Relaxed surfaces of Pt3Sb2Bi (Cmcm)

Miller indices refer to the conventional cell with roughly a = 4.2 Å, b = 21.9 Å, c = 5.5 Å. A slab's termination, or an adsorbate's site, needn't be the most stable one. Unless it was free, the lattice is the bulk crystal's, which may come from another functional.

A (010) slab (2 Bi, 6 Pt and 4 Sb atoms), relaxed in PBEsol:
12
Lattice="4.2176 0 0 0 5.4849 0 0 0 24.3156" pbc="T T F"
Bi 0 1.371 7.446
Pt 2.109 2.75 8.725
Pt 2.109 5.477 8.725
Sb 0 4.114 9.693
Sb 2.109 1.371 11.044
Pt 0 0 12.158
Pt 0 2.742 12.158
Sb 2.109 4.114 13.271
Sb 0 1.371 14.623
Pt 2.109 0.008 15.591
Pt 2.109 2.735 15.591
Bi 0 4.114 16.869

A (100) slab (10 Bi, 30 Pt and 20 Sb atoms), relaxed in PBEsol:
60
Lattice="5.4849 0 0 0 22.0773 0 0 0 22.8952" pbc="T T F"
Sb 1.371 2.287 7.232
Bi 4.114 5.054 7.174
Sb 1.371 9.761 7.213
Sb 4.114 12.316 7.213
Bi 1.371 17.023 7.174
Sb 4.114 19.791 7.232
Pt 0 0 7.632
Pt 2.742 0 7.632
Pt 2.749 7.498 7.562
Pt 5.478 7.498 7.562
Pt 0.007 14.579 7.562
Pt 2.736 14.579 7.562
Pt 0.003 3.542 9.251
Pt 2.739 3.542 9.251
Pt 0 11.039 9.29
Pt 2.742 11.039 9.29
Pt 2.746 18.535 9.251
Pt 5.481 18.535 9.251
Sb 4.114 1.282 9.442
Bi 1.371 6.022 9.384
Sb 4.114 8.712 9.41
Sb 1.371 13.365 9.41
Bi 4.114 16.055 9.384
Sb 1.371 20.795 9.442
Pt 0 0 11.448
Pt 2.742 0 11.448
Sb 1.371 2.477 11.448
Bi 4.114 4.905 11.448
Pt 0.001 7.53 11.448
Pt 2.741 7.53 11.448
Sb 1.371 9.886 11.448
Sb 4.114 12.192 11.448
Pt 2.743 14.548 11.448
Pt 5.484 14.548 11.448
Bi 1.371 17.172 11.448
Sb 4.114 19.6 11.448
Sb 4.114 1.282 13.453
Bi 1.371 6.022 13.512
Sb 4.114 8.712 13.485
Sb 1.371 13.365 13.485
Bi 4.114 16.055 13.512
Sb 1.371 20.795 13.453
Pt 0.003 3.542 13.644
Pt 2.739 3.542 13.644
Pt 0 11.039 13.605
Pt 2.742 11.039 13.605
Pt 2.746 18.535 13.644
Pt 5.481 18.535 13.644
Pt 0 0 15.264
Pt 2.742 0 15.264
Pt 2.749 7.498 15.333
Pt 5.478 7.498 15.333
Pt 0.007 14.579 15.333
Pt 2.736 14.579 15.333
Sb 1.371 2.287 15.663
Bi 4.114 5.054 15.721
Sb 1.371 9.761 15.682
Sb 4.114 12.316 15.682
Bi 1.371 17.023 15.721
Sb 4.114 19.791 15.663

A (190) slab (10 Bi, 30 Pt and 20 Sb atoms), relaxed in PBEsol:
60
Lattice="5.4849 0 0 0 21.9559 0 0 0 23.2496" pbc="T T F"
Bi 1.371 1.283 7.349
Sb 4.114 13.136 7.301
Sb 1.371 15.979 7.301
Bi 4.114 20.68 7.341
Sb 4.114 5.974 7.436
Sb 1.371 8.576 7.425
Pt 2.755 18.223 7.63
Pt 5.472 18.223 7.63
Pt 0.004 3.706 7.81
Pt 2.739 3.706 7.81
Pt 0.007 10.884 7.774
Pt 2.736 10.884 7.774
Pt 0.006 14.519 9.209
Pt 2.737 14.519 9.209
Pt 2.75 0.068 9.549
Pt 5.478 0.068 9.549
Pt 0 7.274 9.493
Pt 2.742 7.274 9.493
Sb 1.371 12.241 9.546
Bi 1.371 19.576 9.546
Sb 4.114 2.374 9.582
Sb 1.371 4.964 9.633
Sb 4.114 9.593 9.568
Bi 4.114 16.939 9.604
Pt 0.002 10.898 11.51
Pt 2.74 10.898 11.51
Sb 1.371 1.208 11.634
Pt 0 3.646 11.625
Pt 2.742 3.646 11.625
Sb 4.114 6.084 11.616
Sb 1.371 8.492 11.63
Bi 4.114 13.481 11.614
Bi 1.371 15.766 11.635
Sb 4.114 20.756 11.62
Pt 2.745 18.35 11.74
Pt 5.482 18.35 11.74
Sb 4.114 2.327 13.617
Bi 1.371 12.309 13.646
Sb 1.371 4.918 13.668
Pt 0.007 7.224 13.7
Pt 2.735 7.224 13.7
Bi 4.114 9.671 13.703
Sb 4.114 17.006 13.704
Sb 1.371 19.655 13.682
Pt 0 0.018 13.757
Pt 2.743 0.018 13.757
Pt 2.748 14.729 14.041
Pt 5.479 14.729 14.041
Pt 2.746 3.585 15.44
Pt 5.481 3.585 15.44
Pt 2.749 18.363 15.476
Pt 5.478 18.363 15.476
Pt 0.012 11.024 15.62
Pt 2.73 11.024 15.62
Sb 1.371 1.318 15.814
Sb 4.114 20.672 15.824
Bi 4.114 6.008 15.901
Bi 1.371 8.567 15.908
Sb 4.114 13.269 15.949
Sb 1.371 16.112 15.949

A (150) slab (8 Bi, 24 Pt and 16 Sb atoms), relaxed in PBEsol:
48
Lattice="5.4849 0 0 0 15.2652 0 0 0 26.9503" pbc="T T F"
Sb 4.114 13.475 7.477
Pt 0.004 11.324 8.295
Pt 2.738 11.324 8.295
Sb 4.114 2.253 8.364
Bi 1.371 8.872 8.492
Pt 2.751 15.259 9.102
Pt 5.476 15.259 9.102
Bi 4.114 6.403 9.168
Sb 1.371 13.04 9.71
Pt 0.006 4.003 9.884
Pt 2.737 4.003 9.884
Sb 4.114 10.561 10.385
Sb 1.371 1.785 10.555
Pt 2.749 8.298 10.947
Pt 5.478 8.298 10.947
Sb 4.114 14.654 11.38
Bi 1.371 5.885 11.507
Pt 0.004 12.349 12.029
Pt 2.738 12.349 12.029
Bi 4.114 3.541 12.321
Sb 1.371 10.011 12.614
Pt 0.012 1.116 12.923
Pt 2.73 1.116 12.923
Sb 4.114 7.676 13.267
Sb 1.371 14.115 13.683
Pt 2.755 5.41 14.027
Pt 5.473 5.41 14.027
Sb 4.114 11.78 14.336
Bi 1.371 2.985 14.629
Pt 2.747 9.442 14.921
Pt 5.481 9.442 14.921
Bi 4.114 0.64 15.443
Sb 1.371 7.136 15.57
Pt 0.007 13.493 16.004
Pt 2.736 13.493 16.004
Sb 4.114 4.741 16.395
Sb 1.371 11.23 16.565
Pt 2.748 2.523 17.067
Pt 5.479 2.523 17.067
Sb 4.114 8.751 17.241
Bi 1.371 0.123 17.783
Pt 0.009 6.532 17.848
Pt 2.734 6.532 17.848
Bi 4.114 12.918 18.459
Sb 1.371 4.272 18.586
Pt 2.747 10.466 18.655
Pt 5.481 10.466 18.655
Sb 1.371 8.316 19.473

A (130) slab (6 Bi, 18 Pt and 12 Sb atoms), relaxed in PBEsol:
36
Lattice="5.4849 0 0 0 12.723 0 0 0 24.28" pbc="T T F"
Sb 4.114 4.157 7.441
Bi 4.114 8.468 7.403
Sb 4.114 0.02 7.496
Pt 0.004 6.216 8.505
Pt 2.739 6.216 8.505
Pt 2.744 2.101 8.646
Pt 5.483 2.101 8.646
Pt 2.747 10.699 8.628
Pt 5.48 10.699 8.628
Sb 1.371 4.204 9.631
Bi 1.371 8.446 9.603
Sb 1.371 0.012 9.68
Sb 4.114 2.077 10.988
Bi 4.114 6.371 10.98
Sb 4.114 10.625 10.976
Pt 0 0 12.14
Pt 2.742 0 12.14
Pt 0.009 4.13 12.072
Pt 2.734 4.13 12.072
Pt 2.751 8.593 12.208
Pt 5.476 8.593 12.208
Sb 1.371 2.098 13.304
Bi 1.371 6.352 13.3
Sb 1.371 10.646 13.292
Sb 4.114 8.519 14.649
Sb 4.114 12.711 14.6
Bi 4.114 4.277 14.677
Pt 0.002 10.622 15.634
Pt 2.741 10.622 15.634
Pt 0.005 2.024 15.652
Pt 2.738 2.024 15.652
Pt 2.746 6.507 15.775
Pt 5.481 6.507 15.775
Sb 1.371 8.566 16.839
Sb 1.371 12.703 16.784
Bi 1.371 4.255 16.877
